Relaxed structures: P42/mnm IrO2(110) on Fm-3m TiN(100)

4 cells of IrO2(110) on 9 of TiN(100), with [1-1-2] along [011]; the film is strained by +0.5% and +0.4% in the plane and +0.0% along its normal. The learned potential PET-MAD placed the film on the substrate, for up to three pairs of terminations. DFT then relaxed up to 6 Å on each side of the interface, with the rest of the substrate held and the rest of the film rigid, and the same atoms of each slab alone.

The strained slab of P42/mnm IrO2(110) alone (32 Ir and 64 O atoms), relaxed in r2SCAN+rVV10:
96
Lattice="8.9787 0 0 0 8.9787 0 0 0 25.6" pbc="T T F"
O 2.768 1.278 6.867
O 5.012 3.522 6.867
O 7.257 5.767 6.867
O 0.523 8.011 6.867
Ir 1.647 0.154 8.03
O 5.279 1.011 8.022
O 0.26 1.541 8.022
Ir 3.892 2.398 8.03
O 7.524 3.255 8.022
O 2.504 3.785 8.022
Ir 6.136 4.643 8.03
O 0.79 5.5 8.022
O 4.749 6.03 8.022
Ir 8.381 6.888 8.029
O 3.034 7.745 8.022
O 6.994 8.275 8.022
Ir 7.259 1.276 8.111
Ir 0.524 3.521 8.111
Ir 2.769 5.765 8.111
Ir 5.014 8.01 8.111
O 2.771 1.274 9.256
O 5.016 3.518 9.256
O 7.261 5.763 9.256
O 0.527 8.008 9.256
O 7.266 1.268 10.022
O 0.532 3.512 10.022
O 2.777 5.757 10.022
O 5.021 8.002 10.022
Ir 6.141 0.148 11.22
O 0.794 1.006 11.208
Ir 2.774 1.271 11.207
O 4.754 1.536 11.206
Ir 8.385 2.393 11.22
O 3.039 3.251 11.208
Ir 5.019 3.516 11.207
O 6.998 3.78 11.207
Ir 1.651 4.637 11.22
O 5.283 5.495 11.208
Ir 7.263 5.76 11.207
O 0.264 6.025 11.206
Ir 3.896 6.882 11.22
O 7.528 7.74 11.208
Ir 0.529 8.005 11.207
O 2.509 8.27 11.207
O 7.264 1.269 12.427
O 0.53 3.514 12.427
O 2.775 5.758 12.427
O 5.019 8.003 12.427
O 2.774 1.272 13.173
O 5.018 3.516 13.173
O 7.263 5.761 13.173
O 0.529 8.006 13.173
Ir 1.652 0.148 14.389
O 5.281 1.008 14.394
Ir 7.265 1.271 14.393
O 0.268 1.532 14.398
Ir 3.897 2.393 14.389
O 7.526 3.253 14.394
Ir 0.531 3.516 14.393
O 2.513 3.776 14.398
Ir 6.141 4.637 14.389
O 0.792 5.498 14.394
Ir 2.776 5.76 14.393
O 4.758 6.021 14.398
Ir 8.386 6.882 14.389
O 3.036 7.742 14.394
Ir 5.02 8.005 14.393
O 7.002 8.266 14.398
O 2.78 1.266 15.582
O 5.024 3.511 15.582
O 7.269 5.756 15.582
O 0.535 8.001 15.582
O 7.259 1.279 16.336
O 0.525 3.524 16.336
O 2.77 5.768 16.336
O 5.014 8.013 16.336
Ir 2.763 1.283 17.498
Ir 5.008 3.528 17.498
Ir 7.253 5.773 17.498
Ir 0.519 8.017 17.498
Ir 6.132 0.162 17.583
O 0.788 1.013 17.629
O 4.738 1.553 17.616
Ir 8.377 2.407 17.583
O 3.033 3.258 17.629
O 6.983 3.798 17.616
Ir 1.643 4.652 17.583
O 5.277 5.503 17.629
O 0.249 6.042 17.616
Ir 3.887 6.896 17.583
O 7.522 7.747 17.629
O 2.494 8.287 17.616
O 7.244 1.294 18.725
O 0.51 3.539 18.725
O 2.755 5.784 18.725
O 4.999 8.028 18.725
